Relaxed crystal structures

Cu2Ga2Te3S (C2), relaxed in r2SCAN+rVV10:
{"group": "C2", "cell": {"a": 12.885, "b": 5.837, "c": 5.816, "beta": 116.17}, "sites": [["Cu", "4c", 0.113, 0, 0.8357], ["Ga", "4c", 0.1194, 0.4545, 0.3866], ["Te", "2a", 0, 0.7312, 0], ["Te", "4c", 0.2495, 0.7221, 0.7656], ["S", "2b", 0, 0.2252, 0.5]]}

CuGaHfS3 (Cmcm), relaxed in r2SCAN+rVV10:
{"group": "Cmcm", "cell": {"a": 3.656, "b": 13.06, "c": 9.664}, "sites": [["Ga", "4c", 0, 0.7358, 0.25], ["Cu", "4c", 0, 0.4582, 0.25], ["Hf", "4a", 0, 0, 0], ["S", "8f", 0, 0.3681, 0.0502], ["S", "4c", 0, 0.0694, 0.25]]}

K2CuGaAs2 (P42/m), relaxed in r2SCAN+rVV10:
{"group": "P4_2/m", "cell": {"a": 7.017, "c": 6.53}, "sites": [["Ga", "2e", 0, 0, 0.25], ["Cu", "2d", 0.5, 0, 0], ["As", "4j", 0.2192, 0.165, 0], ["K", "4j", 0.2258, 0.6424, 0]]}

Cs2CuGaAs2 (P42/m), relaxed in r2SCAN+rVV10:
{"group": "P4_2/m", "cell": {"a": 7.424, "c": 6.726}, "sites": [["Ga", "2e", 0, 0, 0.25], ["Cu", "2d", 0.5, 0, 0], ["As", "4j", 0.2184, 0.1313, 0], ["Cs", "4j", 0.2287, 0.6279, 0]]}

Cs2CuGaAs2 (Ibam), relaxed in r2SCAN+rVV10:
{"group": "Ibam", "cell": {"a": 6.68, "b": 16.153, "c": 6.593}, "sites": [["Ga", "4a", 0, 0, 0.25], ["Cu", "4d", 0.5, 0, 0], ["As", "8j", 0.2112, 0.0808, 0], ["Cs", "8j", 0.7301, 0.1711, 0]]}

K2CuGaAs2 (Ibam), relaxed in r2SCAN+rVV10:
{"group": "Ibam", "cell": {"a": 6.501, "b": 14.76, "c": 6.432}, "sites": [["Ga", "4a", 0, 0, 0.25], ["Cu", "4d", 0.5, 0, 0], ["As", "8j", 0.2141, 0.0929, 0], ["K", "8j", 0.7385, 0.1709, 0]]}

Sr2CuGa2As3 (P-6m2), relaxed in r2SCAN+rVV10:
{"group": "P-6m2", "cell": {"a": 4.12, "c": 12.765}, "sites": [["Cu", "1c", "1/3", "2/3", 0], ["As", "1e", "2/3", "1/3", 0], ["Sr", "2g", 0, 0, 0.1691], ["As", "2h", "1/3", "2/3", 0.329], ["Ga", "2i", "2/3", "1/3", 0.4043]]}

Ca2CuGa2As3 (P-6m2), relaxed in r2SCAN+rVV10:
{"group": "P-6m2", "cell": {"a": 4.047, "c": 12.209}, "sites": [["Cu", "1c", "1/3", "2/3", 0], ["As", "1e", "2/3", "1/3", 0], ["Ca", "2g", 0, 0, 0.1632], ["As", "2h", "1/3", "2/3", 0.3183], ["Ga", "2i", "2/3", "1/3", 0.4]]}

Ca5Cu2Ga2As4S2 (R-3m), relaxed in r2SCAN+rVV10:
{"group": "R-3m", "cell": {"a": 4.066, "c": 67.944}, "sites": [["Ca", "3a", 0, 0, 0], ["Ca", "6c", 0, 0, 0.0589], ["Ca", "6c", 0, 0, 0.2269], ["Cu", "6c", 0, 0, 0.3627], ["Ga", "6c", 0, 0, 0.4822], ["As", "6c", 0, 0, 0.3039], ["As", "6c", 0, 0, 0.1343], ["S", "6c", 0, 0, 0.4161]]}

Ca5Cu2Ga2As4S2 (R3m), relaxed in r2SCAN+rVV10:
{"group": "R3m", "cell": {"a": 4.067, "c": 67.878}, "sites": [["Ca", "3a", 0, 0, 0], ["Ca", "3a", 0, 0, 0.0586], ["Ca", "3a", 0, 0, 0.1175], ["Ca", "3a", 0, 0, 0.832], ["Ca", "3a", 0, 0, 0.5463], ["Cu", "3a", 0, 0, 0.6956], ["Cu", "3a", 0, 0, 0.4214], ["Ga", "3a", 0, 0, 0.2554], ["Ga", "3a", 0, 0, 0.2911], ["As", "3a", 0, 0, 0.3627], ["As", "3a", 0, 0, 0.7547], ["As", "3a", 0, 0, 0.9075], ["As", "3a", 0, 0, 0.6389], ["S", "3a", 0, 0, 0.4748], ["S", "3a", 0, 0, 0.1892]]}

Ca5Cu2Ga2As4S2 (P63mc), relaxed in r2SCAN+rVV10:
{"group": "P6_3mc", "cell": {"a": 4.062, "c": 45.376}, "sites": [["Ca", "2b", "1/3", "2/3", 0.5], ["Ca", "2b", "1/3", "2/3", 0.5878], ["Ca", "2b", "1/3", "2/3", 0.676], ["Ca", "2a", 0, 0, 0.2476], ["Ca", "2b", "1/3", "2/3", 0.3189], ["Cu", "2a", 0, 0, 0.0433], ["Cu", "2b", "1/3", "2/3", 0.1318], ["Ga", "2b", "1/3", "2/3", 0.8827], ["Ga", "2b", "1/3", "2/3", 0.9365], ["As", "2b", "1/3", "2/3", 0.0439], ["As", "2a", 0, 0, 0.1319], ["As", "2a", 0, 0, 0.3607], ["As", "2a", 0, 0, 0.4584], ["S", "2b", "1/3", "2/3", 0.2118], ["S", "2b", "1/3", "2/3", 0.7834]]}
